Relaxed structures: Po2As2Se

In Po2As2Se, a fraction x of the As atoms was replaced by Bi. Every composition used one cell of 15 atoms with 6 of these sites, and the atoms and the lattice relaxed.

Po2As2Se (C2/m), relaxed in r2SCAN+D3(BJ) (VASP):
{"group": "C2/m", "cell": {"a": 6.982, "b": 4.033, "c": 10.101, "beta": 103.24}, "sites": [["As", "4i", 0.1122, 0.5, 0.8349], ["Po", "4i", 0.222, 0, 0.6635], ["Se", "2a", 0, 0, 0]]}

Po2As2Se (C2/m), relaxed in rev-vdW-DF2 (VASP):
{"group": "C2/m", "cell": {"a": 7.05, "b": 4.071, "c": 10.029, "beta": 103.44}, "sites": [["As", "4i", 0.1115, 0.5, 0.8323], ["Po", "4i", 0.2202, 0, 0.6576], ["Se", "2a", 0, 0, 0]]}

Po6Bi2As4Se3 (C2/m), relaxed in rev-vdW-DF2 (VASP):
{"group": "C2/m", "cell": {"a": 7.243, "b": 12.545, "c": 10.332, "beta": 103.18}, "sites": [["As", "8j", 0.1102, 0.3342, 0.8267], ["Bi", "4i", 0.109, 0, 0.8364], ["Po", "4i", 0.1953, 0.5, 0.6536], ["Po", "8j", 0.2333, 0.1785, 0.6578], ["Se", "2b", 0, 0.5, 0], ["Se", "4g", 0, 0.1775, 0]]}

Po6Bi4As2Se3 (C2/m), relaxed in rev-vdW-DF2 (VASP):
{"group": "C2/m", "cell": {"a": 7.449, "b": 12.867, "c": 10.484, "beta": 103.65}, "sites": [["As", "4i", 0.104, 0.5, 0.8082], ["Bi", "8j", 0.1094, 0.1682, 0.8327], ["Po", "4i", 0.235, 0, 0.6499], ["Po", "8j", 0.2073, 0.3425, 0.6474], ["Se", "2a", 0, 0, 0], ["Se", "4g", 0, 0.3411, 0]]}

Po6Bi5AsSe3 (Cm), relaxed in rev-vdW-DF2 (VASP):
{"group": "Cm", "cell": {"a": 7.538, "b": 13.052, "c": 10.448, "beta": 103.88}, "sites": [["As", "2a", 0.0651, 0, 0.1935], ["Bi", "2a", 0.2765, 0, 0.8229], ["Bi", "4b", 0.0572, 0.3331, 0.1721], ["Bi", "4b", 0.2747, 0.3325, 0.8261], ["Po", "2a", 0.3764, 0.5, 0.6401], ["Po", "2a", 0.43, 0, 0.3529], ["Po", "4b", 0.3818, 0.1687, 0.6388], ["Po", "4b", 0.461, 0.3438, 0.3529], ["Se", "2a", 0.1698, 0.5, 0.003], ["Se", "4b", 0.1664, 0.1633, 0.0038]]}

Po2Bi2Se (C2/m), relaxed in r2SCAN+D3(BJ) (VASP):
{"group": "C2/m", "cell": {"a": 7.566, "b": 4.369, "c": 10.613, "beta": 103.74}, "sites": [["Bi", "4i", 0.1083, 0.5, 0.8246], ["Po", "4i", 0.2156, 0, 0.6465], ["Se", "2a", 0, 0, 0]]}

Po2Bi2Se (C2/m), relaxed in rev-vdW-DF2 (VASP):
{"group": "C2/m", "cell": {"a": 7.619, "b": 4.401, "c": 10.502, "beta": 103.97}, "sites": [["Bi", "4i", 0.1077, 0.5, 0.8225], ["Po", "4i", 0.2139, 0, 0.6409], ["Se", "2a", 0, 0, 0]]}
